Relaxed structures from a DFT study of the intrinsic stacking fault on (111) in a random fcc Cu0.5Pt0.5 alloy

They can include metastable forms and reference structures, such as a clean host or a free molecule. Learned potentials proposed many of the starting structures, and made any amorphous part.

The alloy (36 Cu and 36 Pt atoms), relaxed in r2SCAN:
72
Lattice="8.0311 -4.6367 0 0 9.2735 0 -1.3385 0.7728 13.1466" pbc="T T T"
Pt 2.71 1.489 1.022
Cu 5.373 -3.047 1.11
Cu 4.066 -0.77 1.068
Cu 6.628 -0.803 1.138
Cu 5.351 1.483 1.09
Pt 1.254 3.808 1.137
Pt 4.049 3.868 1.072
Pt 6.709 3.919 1.134
Cu 2.699 6.172 1.085
Pt 1.386 8.46 1.098
Cu -0.021 1.543 1.153
Pt -0.063 6.13 1.174
Pt 4.06 -2.279 3.204
Cu 6.741 -2.305 3.228
Cu 5.401 -0.007 3.229
Pt 2.65 0.01 3.337
Cu 1.318 2.276 3.272
Pt 4.109 2.277 3.301
Cu 6.703 2.356 3.314
Cu -0.048 4.589 3.292
Pt 2.624 4.628 3.314
Cu 0.015 0.045 3.364
Pt 5.459 4.675 3.356
Pt 1.265 6.956 3.408
Pt 5.369 -1.534 5.425
Pt 6.724 0.853 5.386
Pt 0.008 2.99 5.389
Cu 1.31 0.716 5.518
Pt 2.66 3.02 5.499
Cu 5.419 3.101 5.514
Cu 1.326 5.419 5.506
Pt 4.023 5.417 5.505
Cu 6.761 5.361 5.502
Cu 2.627 7.749 5.526
Cu -0.011 7.8 5.499
Pt 3.99 0.743 5.574
Pt 6.685 -0.754 7.644
Cu 1.366 -0.721 7.634
Cu 0.05 1.492 7.628
Cu 6.743 3.905 7.62
Pt 0.016 6.312 7.626
Cu 3.962 -0.76 7.689
Cu 2.636 1.48 7.702
Cu 5.337 1.55 7.662
Pt 1.368 3.807 7.694
Pt 4.08 3.822 7.706
Pt 5.396 6.156 7.691
Pt 2.677 6.286 7.739
Pt 0.098 0.003 9.787
Cu 2.652 -0.024 9.822
Pt 5.235 -0.026 9.834
Pt 6.632 2.387 9.811
Pt 6.709 -2.331 9.857
Cu 1.324 2.309 9.876
Pt 3.869 2.294 9.872
Pt 0.047 4.653 9.855
Cu 2.71 4.663 9.877
Cu 5.318 4.664 9.874
Cu 3.972 6.945 9.905
Cu 1.342 6.988 9.874
Pt 6.754 -3.856 12.031
Pt 2.63 -1.481 12.048
Cu 1.372 0.803 12.001
Cu 0.047 3.073 12.04
Cu 2.648 3.067 12.021
Pt 1.394 5.386 12.016
Cu 4.01 5.431 12.019
Cu -0.003 7.733 12.022
Pt 5.325 -1.564 12.136
Cu 3.965 0.775 12.084
Pt 6.675 0.779 12.074
Pt 5.248 3.118 12.053

The alloy (36 Cu and 36 Pt atoms), relaxed in r2SCAN:
72
Lattice="8.0311 -4.6367 0 0 9.2735 0 0 -1.5456 13.1507" pbc="T T T"
Pt 4.015 0.745 0.988
Pt 5.307 3.134 1.037
Cu 6.701 -3.812 1.117
Cu 5.368 -1.578 1.094
Cu 7.955 -1.564 1.15
Pt 2.649 -1.528 1.076
Cu 1.296 0.794 1.119
Cu 6.669 0.756 1.097
Pt 2.569 3.049 1.067
Pt 8.008 3.14 1.115
Pt 1.281 5.391 1.144
Cu 4.015 5.443 1.07
Cu 6.728 -2.326 3.243
Cu 1.279 2.286 3.247
Pt 3.973 -2.298 3.301
Pt 5.411 -0.058 3.257
Cu 0.039 0.023 3.254
Cu 2.629 -0.007 3.252
Cu 8.022 -0.013 3.286
Pt 3.939 2.283 3.308
Pt 5.392 4.681 3.251
Pt 6.783 2.315 3.361
Pt 2.589 4.641 3.402
Cu 1.337 6.987 3.367
Pt 1.344 0.673 5.395
Pt 0.034 3.155 5.385
Pt 6.702 -3.86 5.452
Cu 2.645 -1.605 5.516
Pt 3.999 0.692 5.497
Cu 6.756 0.758 5.513
Cu 2.672 3.093 5.504
Pt 5.365 3.079 5.523
Cu 3.962 5.431 5.525
Cu 1.329 5.472 5.492
Cu 0.068 7.665 5.509
Pt 5.321 -1.583 5.572
Cu 1.396 -0.835 7.638
Pt 1.369 3.979 7.609
Cu 0.063 6.209 7.626
Cu 2.71 6.232 7.631
Cu 5.317 -3.078 7.692
Cu 3.99 -0.842 7.709
Cu 6.689 -0.777 7.665
Pt 2.72 1.482 7.693
Pt 5.428 1.489 7.709
Pt 0.006 1.559 7.659
Pt 6.746 3.828 7.702
Pt 4.028 3.962 7.736
Cu 4.016 -2.336 9.799
Pt 8.01 0.066 9.817
Pt 1.457 6.954 9.807
Pt 6.609 -2.345 9.856
Pt 0.036 -0.023 9.877
Cu 2.684 -0.013 9.876
Pt 5.237 -0.016 9.883
Pt 1.417 2.323 9.866
Cu 4.068 2.344 9.886
Cu 6.682 2.343 9.876
Cu 5.339 4.622 9.891
Cu 2.696 4.66 9.855
Cu 5.329 -1.554 12.045
Cu 2.708 -1.507 11.993
Cu 3.957 0.76 12.002
Pt 6.638 0.797 12.029
Pt 2.756 3.089 12.027
Cu 5.358 3.118 12.025
Cu 1.35 5.424 12.014
Pt 4.005 5.467 11.979
Pt 8.019 -1.56 12.101
Cu 1.365 0.764 12.051
Pt 0.068 7.76 12.072
Pt 6.672 -3.883 12.15

The alloy (36 Cu and 36 Pt atoms), relaxed in r2SCAN:
72
Lattice="8.0311 -4.6367 0 0 9.2735 0 1.3385 0.7728 13.1599" pbc="T T T"
Pt 3.995 0.745 0.995
Pt 5.307 3.149 1.015
Pt 2.664 7.741 1.021
Cu 5.355 -1.525 1.086
Cu 6.655 0.721 1.094
Cu 1.296 0.779 1.122
Pt 2.556 3.028 1.086
Pt 8.017 3.089 1.082
Pt 1.276 5.372 1.132
Cu 4.039 5.442 1.054
Cu 6.718 5.44 1.099
Cu 7.957 -1.578 1.155
Cu 8.074 -3.062 3.237
Cu 6.714 -0.759 3.241
Pt 5.414 6.256 3.222
Pt 3.977 -0.723 3.343
Cu 2.606 1.527 3.276
Pt 5.386 1.519 3.257
Cu 8.018 1.519 3.3
Cu 1.272 3.828 3.258
Pt 3.957 3.86 3.285
Pt 6.803 3.903 3.274
Pt 2.643 6.222 3.293
Cu 1.347 8.542 3.305
Pt 8.011 -1.557 5.397
Cu 1.374 0.704 5.444
Cu 5.296 -1.536 5.498
Cu 3.994 0.714 5.529
Pt 6.646 0.735 5.546
Pt 2.665 2.966 5.48
Pt 5.365 3.055 5.51
Cu 8.094 3.1 5.485
Cu 4.027 5.445 5.479
Pt 6.723 5.401 5.482
Pt 1.341 5.468 5.463
Cu 2.687 7.78 5.496
Cu 4.056 -0.722 7.633
Pt 2.712 6.301 7.63
Cu 1.405 8.529 7.612
Pt 8.088 -3.124 7.697
Cu 6.66 -0.759 7.686
Cu 2.734 1.483 7.66
Cu 5.331 1.487 7.706
Cu 8.01 1.536 7.678
Pt 4.069 3.814 7.721
Pt 6.785 3.82 7.716
Pt 1.329 3.871 7.688
Pt 5.375 6.286 7.722
Pt 2.788 -0.005 9.806
Cu 5.349 -0.017 9.792
Pt 1.314 7.016 9.822
Cu 4.043 6.972 9.849
Cu 6.686 -2.338 9.881
Pt 7.94 -0.026 9.873
Pt 1.367 2.293 9.891
Cu 4.017 2.304 9.889
Pt 6.566 2.303 9.884
Pt 2.752 4.641 9.878
Cu 5.41 4.664 9.889
Cu 8.027 4.657 9.879
Pt 5.349 -1.508 11.96
Cu 4.041 0.803 11.991
Cu 5.297 3.068 12.026
Pt 7.97 3.099 12.03
Pt 4.096 5.384 12.038
Cu 6.7 5.43 12.02
Cu 2.692 7.726 12.011
Pt 1.399 0.795 12.08
Cu 6.655 0.764 12.053
Cu 2.699 3.074 12.07
Pt 1.322 5.382 12.116
Pt 8.001 -1.567 12.174

The alloy (36 Cu and 36 Pt atoms), relaxed in r2SCAN:
72
Lattice="8.0311 -4.6367 0 0 9.2735 0 -1.3385 0.7728 13.1496" pbc="T T T"
Pt 4.001 0.744 0.991
Pt 5.319 3.146 1.039
Cu 6.727 -3.839 1.1
Cu 5.361 -1.53 1.069
Cu 6.662 0.72 1.093
Cu 1.304 0.774 1.128
Pt 2.565 3.024 1.096
Cu -0.065 3.051 1.14
Cu 4.026 5.437 1.065
Pt -0.01 7.733 1.11
Pt 2.658 7.725 1.062
Pt 1.273 5.361 1.151
Pt 5.41 -3.041 3.176
Cu 6.737 -0.771 3.206
Cu 0.052 1.567 3.226
Pt 3.972 -0.75 3.282
Cu 1.344 -0.724 3.333
Cu 2.638 1.517 3.26
Pt 5.411 1.525 3.259
Cu 1.298 3.799 3.256
Pt 3.954 3.873 3.285
Pt 6.798 3.913 3.313
Cu -0.003 6.199 3.287
Pt 2.597 6.191 3.373
Pt 0.084 4.683 5.347
Pt 6.743 -2.332 5.427
Pt 1.375 2.205 5.425
Cu 2.662 -0.052 5.511
Pt 5.332 -0.028 5.485
Pt 4.027 2.281 5.516
Cu 6.756 2.324 5.456
Pt 5.405 4.622 5.498
Cu 2.692 4.66 5.495
Cu 1.346 7.019 5.466
Cu 3.994 6.96 5.477
Cu 0.064 9.22 5.503
Cu 1.355 -0.723 7.623
Pt -0.002 6.283 7.6
Pt 5.361 -3.083 7.714
Pt 6.694 -0.753 7.676
Cu 3.964 -0.733 7.657
Cu 0.039 1.482 7.659
Cu 2.651 1.484 7.685
Cu 5.311 1.542 7.692
Pt 1.36 3.797 7.682
Pt 4.046 3.849 7.726
Cu 6.732 3.889 7.653
Pt 2.677 6.297 7.673
Pt 0.107 -0.007 9.814
Cu 2.664 -0.02 9.782
Pt 6.67 2.38 9.826
Cu 1.358 6.972 9.844
Pt 6.722 -2.339 9.899
Pt 5.255 -0.029 9.867
Cu 1.333 2.304 9.881
Pt 3.873 2.303 9.889
Pt 0.082 4.647 9.883
Cu 2.72 4.674 9.885
Cu 5.33 4.661 9.894
Cu 3.985 6.937 9.876
Pt 2.661 -1.5 11.965
Cu 1.364 0.802 11.996
Cu 3.98 0.763 12.041
Cu 2.617 3.073 12.024
Pt 5.29 3.095 12.038
Pt 1.418 5.388 12.045
Cu 4.017 5.43 12.024
Cu 0.01 7.727 12.021
Pt 6.752 -3.844 12.082
Pt 6.683 0.745 12.103
Cu 0.023 3.069 12.067
Pt 5.319 -1.572 12.154

The alloy (36 Cu and 36 Pt atoms), relaxed in r2SCAN:
72
Lattice="8.0311 -4.6367 0 0 9.2735 0 0 -1.5456 13.1516" pbc="T T T"
Pt 4.012 0.745 0.997
Pt 5.316 3.145 1.04
Cu 6.716 -3.839 1.1
Cu 7.963 -1.589 1.138
Pt 2.656 -1.541 1.079
Cu 5.362 -1.532 1.071
Cu 6.663 0.718 1.097
Cu 1.306 0.774 1.129
Pt 2.558 3.023 1.075
Pt 8.016 3.099 1.118
Cu 4.01 5.43 1.063
Pt 1.268 5.364 1.154
Pt 5.387 -3.05 3.178
Cu 6.721 -0.773 3.215
Cu 2.637 1.511 3.235
Cu 0.033 1.562 3.208
Cu 1.273 3.815 3.247
Pt 3.976 -0.752 3.3
Cu 1.341 -0.728 3.335
Pt 5.422 1.524 3.268
Cu 8.026 1.569 3.3
Pt 3.934 3.868 3.278
Pt 6.79 3.905 3.325
Pt 2.59 6.193 3.389
Pt 1.353 2.216 5.348
Pt 6.707 -2.309 5.396
Pt 0.038 4.705 5.363
Cu 3.965 -2.287 5.506
Cu 0.072 -0.06 5.472
Cu 2.649 -0.062 5.502
Pt 5.329 -0.024 5.531
Pt 4.003 2.257 5.464
Cu 6.756 2.325 5.501
Cu 2.661 4.646 5.479
Pt 5.351 4.634 5.465
Cu 1.332 7.025 5.483
Pt 6.748 -3.904 7.627
Cu 2.705 -1.487 7.648
Cu 1.391 0.716 7.62
Cu 6.699 0.758 7.647
Pt 0 3.092 7.619
Pt 1.341 5.524 7.603
Cu 0.064 7.748 7.621
Cu 5.324 -1.511 7.671
Cu 3.998 0.728 7.659
Pt 2.721 3.03 7.669
Pt 5.43 3.008 7.738
Pt 4.023 5.495 7.699
Pt 0.01 -0.053 9.843
Cu 2.68 0.008 9.828
Pt 5.246 0.058 9.809
Cu 4.023 -2.272 9.852
Pt 6.633 -2.336 9.873
Pt 1.417 2.293 9.867
Cu 6.676 2.336 9.887
Cu 4.055 2.357 9.89
Cu 2.73 4.63 9.855
Cu 5.336 4.612 9.88
Pt 0.007 4.695 9.86
Pt 1.445 6.959 9.876
Cu 2.708 -1.499 12.022
Cu 5.317 -1.539 12.027
Cu 1.357 0.745 12.045
Cu 3.964 0.753 12.005
Pt 6.621 0.779 12.043
Pt 2.748 3.065 12.041
Cu 5.355 3.112 12.029
Pt 4.001 5.455 11.99
Pt 6.659 -3.892 12.15
Pt 8.009 -1.579 12.117
Cu 1.351 5.408 12.054
Pt 0.069 7.756 12.094

The alloy (36 Cu and 36 Pt atoms), relaxed in r2SCAN:
72
Lattice="8.0311 -4.6367 0 0 9.2735 0 1.3385 0.7728 13.1465" pbc="T T T"
Pt 4 0.744 1.015
Pt 5.32 3.145 1.041
Cu 7.964 -1.573 1.15
Cu 5.361 -1.523 1.094
Cu 6.663 0.727 1.092
Cu 1.297 0.78 1.121
Pt 2.553 3.027 1.074
Pt 8.023 3.108 1.121
Cu 3.999 5.418 1.067
Cu 6.721 5.444 1.108
Pt 2.647 7.723 1.098
Pt 1.266 5.36 1.155
Cu 8.068 -3.072 3.215
Cu 6.723 -0.77 3.226
Cu 2.635 1.517 3.239
Pt 5.389 6.224 3.188
Pt 3.975 -0.751 3.312
Pt 5.428 1.52 3.273
Cu 8.027 1.571 3.298
Cu 1.281 3.815 3.259
Pt 3.942 3.862 3.274
Pt 6.787 3.907 3.323
Cu 1.337 8.549 3.341
Pt 2.591 6.187 3.391
Pt 6.713 -2.309 5.409
Pt 8.069 0.073 5.369
Pt 1.351 2.21 5.365
Cu 2.651 -0.06 5.502
Pt 5.33 -0.028 5.549
Pt 3.998 2.248 5.476
Cu 6.763 2.326 5.484
Cu 2.671 4.634 5.477
Pt 5.368 4.636 5.474
Cu 8.101 4.581 5.478
Cu 1.334 7.026 5.479
Cu 3.972 6.98 5.502
Pt 8.034 -1.53 7.611
Cu 1.401 0.714 7.609
Cu 6.697 0.785 7.63
Cu 8.101 3.115 7.598
Pt 1.38 5.515 7.589
Cu 2.721 7.775 7.619
Cu 5.315 -1.523 7.67
Cu 4.001 0.711 7.705
Pt 2.716 3.023 7.675
Pt 5.434 3.04 7.681
Pt 6.756 5.374 7.665
Pt 4.039 5.506 7.694
Cu 4.016 -0.796 9.809
Pt 6.626 -0.801 9.806
Pt 8.006 1.594 9.789
Cu 4.047 3.874 9.846
Cu 2.712 6.181 9.848
Pt 1.446 8.498 9.768
Pt 8.025 -3.125 9.864
Cu 2.696 1.53 9.859
Pt 5.271 1.549 9.904
Pt 1.418 3.865 9.864
Cu 6.657 3.886 9.863
Cu 5.326 6.175 9.854
Pt 5.318 -1.51 12.037
Cu 4.004 0.777 12.043
Cu 6.669 0.787 12.042
Cu 2.699 3.078 12.022
Cu 5.313 3.075 12.021
Pt 7.964 3.113 12.011
Pt 4.055 5.368 11.974
Cu 6.676 5.428 12.034
Cu 2.688 7.735 12.014
Pt 1.408 0.8 12.066
Pt 1.329 5.435 12.08
Pt 8.021 -1.536 12.169

The alloy (36 Cu and 36 Pt atoms), relaxed in r2SCAN:
72
Lattice="8.0295 -4.6358 0 0 9.2716 0 -1.3382 0.7726 13.139" pbc="T T T"
Pt 3.906 -0.771 1.139
Pt 6.739 -0.842 1.149
Cu 1.326 -0.734 1.092
Cu 0.027 1.513 1.075
Pt 5.321 1.538 1.113
Cu 2.615 1.552 1.076
Cu 1.339 3.835 1.076
Cu 3.976 3.834 1.089
Pt 6.709 3.865 1.084
Pt 0.071 6.167 1.136
Cu 2.667 6.178 1.093
Pt 5.306 6.121 1.166
Pt 1.291 2.335 3.202
Pt 2.683 4.706 3.197
Cu 4.015 -2.316 3.285
Cu 6.672 -2.332 3.345
Cu 2.652 0.009 3.268
Pt 4.013 2.312 3.298
Cu 6.713 2.301 3.331
Cu 5.382 4.616 3.293
Cu 1.358 6.972 3.264
Pt 0.008 9.227 3.275
Pt 5.328 -0.044 3.416
Pt -0.014 4.684 3.424
Pt 2.691 -1.536 5.369
Pt 4.066 5.444 5.43
Pt 6.705 -3.804 5.527
Cu 5.41 -1.534 5.511
Pt 1.329 0.781 5.459
Cu 4.059 0.775 5.509
Pt 5.472 3.013 5.505
Cu -0.052 3.117 5.518
Pt 2.65 3.119 5.475
Cu 1.29 5.446 5.499
Cu 0.014 7.665 5.462
Cu 6.711 0.735 5.568
Pt 4.092 -0.746 7.615
Cu 6.681 -0.747 7.648
Cu -0.081 6.187 7.642
Pt 2.633 6.177 7.641
Cu 5.405 -3.073 7.667
Cu -0.022 1.548 7.679
Pt 2.664 1.546 7.744
Cu 5.41 1.539 7.676
Pt 4.073 3.834 7.687
Cu 6.707 3.83 7.676
Pt 1.191 3.861 7.681
Pt 1.24 8.518 7.663
Pt 6.817 -2.301 9.823
Pt 5.404 0.094 9.846
Cu 6.691 2.319 9.806
Pt 5.467 4.612 9.842
Pt 1.242 6.975 9.821
Pt 4.057 -2.303 9.855
Cu 0.042 0.046 9.851
Cu 2.668 0.049 9.874
Cu 1.335 2.277 9.883
Cu 4.026 2.295 9.857
Pt 2.655 4.577 9.878
Cu -0.015 4.653 9.869
Cu 6.727 -3.824 12.048
Pt 2.665 -1.465 12.034
Cu 1.29 0.807 12.04
Cu 4.011 0.769 12.018
Cu 6.698 0.758 12.045
Pt 2.611 3.016 12.042
Pt 5.349 3.03 11.991
Pt -0.016 7.8 12.028
Pt 5.419 -1.549 12.063
Cu -0.002 3.063 12.075
Pt 1.285 5.376 12.097
Cu 4.019 5.396 12.052

The alloy (36 Cu and 36 Pt atoms), relaxed in r2SCAN:
72
Lattice="8.0295 -4.6358 0 0 9.2716 0 0 -1.5453 13.1538" pbc="T T T"
Cu 1.365 0.78 1.045
Pt 6.648 -3.909 1.093
Cu 2.669 -1.52 1.074
Pt 5.273 -1.548 1.098
Cu 3.969 0.774 1.065
Pt 6.625 0.805 1.083
Pt 0.056 3.042 1.06
Cu 2.69 3.054 1.082
Cu 5.314 3.095 1.063
Pt 1.387 5.379 1.134
Cu 4 5.357 1.112
Pt 0.014 7.774 1.112
Pt 2.638 0.01 3.207
Pt 4.025 2.388 3.203
Cu 5.348 4.63 3.246
Cu 8.004 -4.639 3.318
Cu 4.006 -2.359 3.25
Pt 5.365 -0.016 3.324
Cu 6.71 2.335 3.284
Cu 0.012 4.61 3.317
Cu 2.695 4.642 3.275
Pt 1.336 6.899 3.322
Pt 6.669 -2.377 3.407
Pt 1.324 2.365 3.36
Pt 5.406 3.127 5.433
Pt 4.03 5.416 5.369
Cu 6.745 -3.847 5.506
Pt 2.669 -1.532 5.484
Cu 5.402 -1.544 5.514
Pt 6.819 0.698 5.504
Cu 1.287 0.816 5.497
Pt 3.985 0.806 5.495
Cu 2.618 3.118 5.488
Cu 1.36 5.347 5.478
Pt 0.013 7.803 5.545
Cu 0.028 3.051 5.551
Pt 5.427 -3.062 7.613
Cu 8.019 -3.067 7.642
Cu 1.254 3.866 7.637
Pt 3.962 3.853 7.634
Cu 1.317 -0.767 7.69
Cu 6.75 -0.777 7.674
Pt 2.53 1.539 7.684
Pt 5.421 1.52 7.69
Cu 6.737 3.891 7.671
Cu 0.021 6.148 7.681
Pt 2.583 6.197 7.678
Pt 4.008 -0.77 7.76
Pt 6.737 -2.224 9.844
Pt 0.128 0.017 9.831
Cu 8.027 0.002 9.811
Pt 6.808 2.298 9.844
Pt 2.591 4.652 9.83
Pt 5.388 4.652 9.845
Cu 4.012 -2.266 9.888
Cu 2.685 -0.038 9.903
Cu 5.368 -0.018 9.88
Cu 1.324 2.334 9.858
Pt 4.01 2.252 9.887
Cu 1.38 6.995 9.858
Pt 6.728 -3.854 12.028
Cu 2.639 -1.527 12.049
Cu 5.32 -1.538 12.021
Cu 1.346 0.73 12.041
Pt 6.668 0.75 12.007
Cu 0.006 3.092 12.027
Pt 1.314 5.462 12.009
Pt 3.983 5.47 12.048
Cu 0.041 7.752 12.047
Pt 3.95 0.679 12.095
Pt 2.641 3.032 12.069
Cu 5.346 3.063 12.063

The alloy (36 Cu and 36 Pt atoms), relaxed in r2SCAN:
72
Lattice="8.0295 -4.6358 0 0 9.2716 0 1.3382 0.7726 13.1466" pbc="T T T"
Cu 1.375 0.751 1.031
Pt 8.125 -1.607 1.069
Pt 5.283 -1.535 1.113
Cu 3.983 0.758 1.074
Pt 6.671 0.768 1.057
Cu 2.703 3.064 1.067
Cu 5.319 3.095 1.051
Pt 8.033 3.126 1.1
Pt 1.42 5.431 1.14
Cu 4.013 5.419 1.087
Pt 6.645 5.366 1.106
Cu 2.689 7.772 1.102
Pt 2.658 1.556 3.179
Pt 4.039 3.953 3.21
Cu 8.032 -3.094 3.265
Cu 3.995 -0.781 3.261
Pt 6.697 -0.795 3.31
Pt 5.4 1.579 3.256
Cu 8.049 1.553 3.312
Cu 6.704 3.882 3.266
Cu 2.718 6.222 3.325
Cu 5.34 6.198 3.262
Pt 1.373 8.473 3.263
Pt 1.353 3.933 3.38
Pt 5.301 -1.564 5.433
Pt 6.701 5.429 5.405
Cu 8.073 -1.511 5.499
Pt 1.34 0.827 5.531
Pt 3.987 0.782 5.474
Cu 6.732 0.761 5.482
Pt 8.094 3.003 5.487
Cu 2.628 3.133 5.509
Pt 5.309 3.121 5.479
Cu 1.358 5.391 5.542
Cu 3.93 5.414 5.455
Cu 2.661 7.671 5.488
Pt 6.76 -0.755 7.615
Cu 1.32 3.881 7.638
Cu 2.584 6.174 7.647
Pt 5.29 6.159 7.649
Cu 8.066 -3.077 7.666
Pt 3.898 -0.761 7.697
Cu 2.644 1.539 7.691
Cu 8.074 1.533 7.667
Pt 3.861 3.849 7.691
Pt 6.74 3.821 7.691
Cu 1.337 8.464 7.674
Pt 5.337 1.534 7.764
Pt 8.073 0.087 9.839
Pt 1.464 2.328 9.828
Pt 8.141 4.607 9.841
Cu 1.331 6.952 9.812
Pt 3.925 6.97 9.844
Pt 6.727 -2.306 9.857
Cu 2.71 0.036 9.869
Cu 5.351 0.043 9.893
Cu 4.02 2.27 9.901
Cu 6.701 2.291 9.878
Cu 2.661 4.648 9.859
Pt 5.345 4.567 9.885
Pt 8.086 -1.537 12.041
Cu 1.382 0.793 12.046
Cu 3.988 0.782 12.042
Cu 6.664 0.773 12.021
Cu 2.694 3.036 12.038
Pt 8.006 3.066 12.01
Cu 1.361 5.405 12.014
Pt 2.662 7.775 12.028
Pt 5.33 -1.485 12.064
Pt 5.293 2.983 12.092
Pt 3.994 5.342 12.072
Cu 6.69 5.379 12.059

The alloy (36 Cu and 36 Pt atoms), relaxed in r2SCAN:
72
Lattice="8.0295 -4.6358 0 0 9.2716 0 -1.3382 0.7726 13.1445" pbc="T T T"
Cu 1.357 0.747 1.03
Cu 5.305 3.086 1.047
Cu 2.676 -1.506 1.094
Pt 5.274 -1.541 1.14
Cu 3.966 0.755 1.07
Pt 6.647 0.768 1.09
Pt 0.062 3.019 1.095
Cu 2.677 3.056 1.057
Pt 1.393 5.422 1.129
Cu 4.003 5.413 1.067
Pt 6.631 5.358 1.115
Pt -0.02 7.754 1.095
Pt 2.63 1.557 3.167
Pt 4.018 3.941 3.162
Pt 1.344 8.457 3.234
Cu 5.358 -3.088 3.266
Cu 3.994 -0.767 3.25
Cu -0.026 1.549 3.289
Pt 5.347 1.571 3.271
Cu 6.697 3.87 3.272
Cu 0.003 6.184 3.32
Cu 2.704 6.208 3.252
Pt 6.66 -0.805 3.383
Pt 1.319 3.918 3.363
Pt 4.047 -2.315 5.374
Pt 2.684 0 5.432
Pt -0.005 0.096 5.45
Cu 2.659 4.647 5.449
Pt 5.392 4.675 5.441
Cu 1.341 6.916 5.418
Cu 6.722 -2.276 5.535
Cu 5.42 -0.012 5.502
Pt 4 2.318 5.469
Pt 6.772 2.255 5.53
Cu 1.314 2.365 5.472
Cu -0.002 4.609 5.511
Cu 5.419 -3.076 7.643
Pt 4.095 -0.744 7.64
Pt 1.238 3.851 7.634
Pt 2.642 6.174 7.61
Cu 6.699 -0.753 7.652
Cu 5.399 1.55 7.693
Cu -0.042 1.551 7.657
Cu 6.704 3.837 7.681
Pt 4.079 3.851 7.678
Cu -0.049 6.169 7.686
Pt 1.255 8.502 7.693
Pt 2.643 1.546 7.76
Pt 6.816 -2.306 9.827
Cu 6.692 2.316 9.82
Cu -0.005 4.641 9.846
Pt 5.464 4.608 9.849
Pt 1.265 6.969 9.848
Pt 4.056 -2.298 9.86
Cu 0.037 0.041 9.86
Cu 2.673 0.05 9.907
Pt 5.402 0.095 9.871
Cu 1.337 2.279 9.893
Cu 4.02 2.292 9.877
Pt 2.675 4.564 9.879
Cu 6.727 -3.848 12.041
Cu 1.3 0.78 12.04
Cu 3.979 0.767 12.039
Cu 6.71 0.762 12.034
Cu 0.005 3.038 12.046
Pt 5.316 3.048 12.01
Pt -0.022 7.775 12.022
Pt 2.653 -1.486 12.069
Pt 5.402 -1.547 12.055
Pt 2.606 2.979 12.081
Pt 1.314 5.342 12.058
Cu 4.013 5.371 12.056

The alloy (36 Cu and 36 Pt atoms), relaxed in r2SCAN:
72
Lattice="8.0295 -4.6358 0 0 9.2716 0 0 -1.5453 13.1485" pbc="T T T"
Cu 1.351 0.739 1.035
Cu 5.303 3.08 1.049
Pt 6.629 -3.918 1.127
Cu 2.674 -1.507 1.097
Pt 5.277 -1.545 1.131
Cu 3.963 0.751 1.066
Pt 6.648 0.759 1.077
Pt 0.063 3.015 1.105
Cu 2.676 3.053 1.056
Pt 8.006 3.114 1.096
Pt 1.395 5.423 1.136
Cu 4.002 5.416 1.063
Pt 1.342 -0.823 3.25
Cu 3.997 -0.766 3.245
Pt 2.629 1.551 3.173
Pt 4.016 3.94 3.159
Cu 5.346 -3.08 3.262
Cu 8.007 -3.1 3.308
Pt 5.355 1.557 3.26
Cu 6.706 3.86 3.277
Cu 0.022 6.172 3.309
Cu 2.699 6.208 3.259
Pt 6.67 -0.808 3.385
Pt 1.325 3.91 3.377
Pt 4.03 -2.296 5.364
Pt 2.672 0.007 5.433
Pt 3.989 2.352 5.424
Pt 5.41 4.681 5.396
Cu 6.744 -2.292 5.501
Cu 5.407 -0.001 5.476
Pt 0.023 0.075 5.501
Pt 6.82 2.242 5.476
Cu 1.281 2.355 5.473
Cu 0.035 4.604 5.543
Cu 2.636 4.691 5.455
Cu 1.359 6.909 5.46
Pt 5.434 -1.523 7.641
Pt 2.547 3.106 7.613
Pt 5.418 3.099 7.645
Cu 1.272 5.429 7.631
Pt 3.981 5.44 7.627
Cu 6.753 -3.828 7.658
Pt 2.599 -1.542 7.702
Cu 8.023 -1.514 7.651
Cu 6.761 0.744 7.65
Cu 1.312 0.79 7.671
Pt 4.014 0.772 7.67
Cu 0.016 7.736 7.653
Pt 0.121 -0.004 9.84
Pt 6.778 2.242 9.83
Cu 1.341 2.317 9.846
Cu 0.001 4.622 9.809
Pt 2.598 4.695 9.84
Cu 4.006 -2.257 9.873
Pt 6.735 -2.256 9.872
Cu 2.702 -0.046 9.88
Cu 5.354 -0.037 9.855
Pt 4.01 2.264 9.892
Pt 5.378 4.659 9.875
Cu 1.361 6.979 9.86
Cu 5.315 -1.553 12.033
Cu 2.631 -1.537 12.042
Pt 6.65 0.727 12.011
Cu 0.019 3.073 12.041
Pt 1.306 5.455 12.034
Cu 0.023 7.731 12.046
Pt 6.749 -3.87 12.066
Cu 1.345 0.713 12.054
Pt 3.943 0.658 12.084
Pt 2.642 3.024 12.07
Cu 5.348 3.052 12.077
Pt 3.982 5.477 12.066
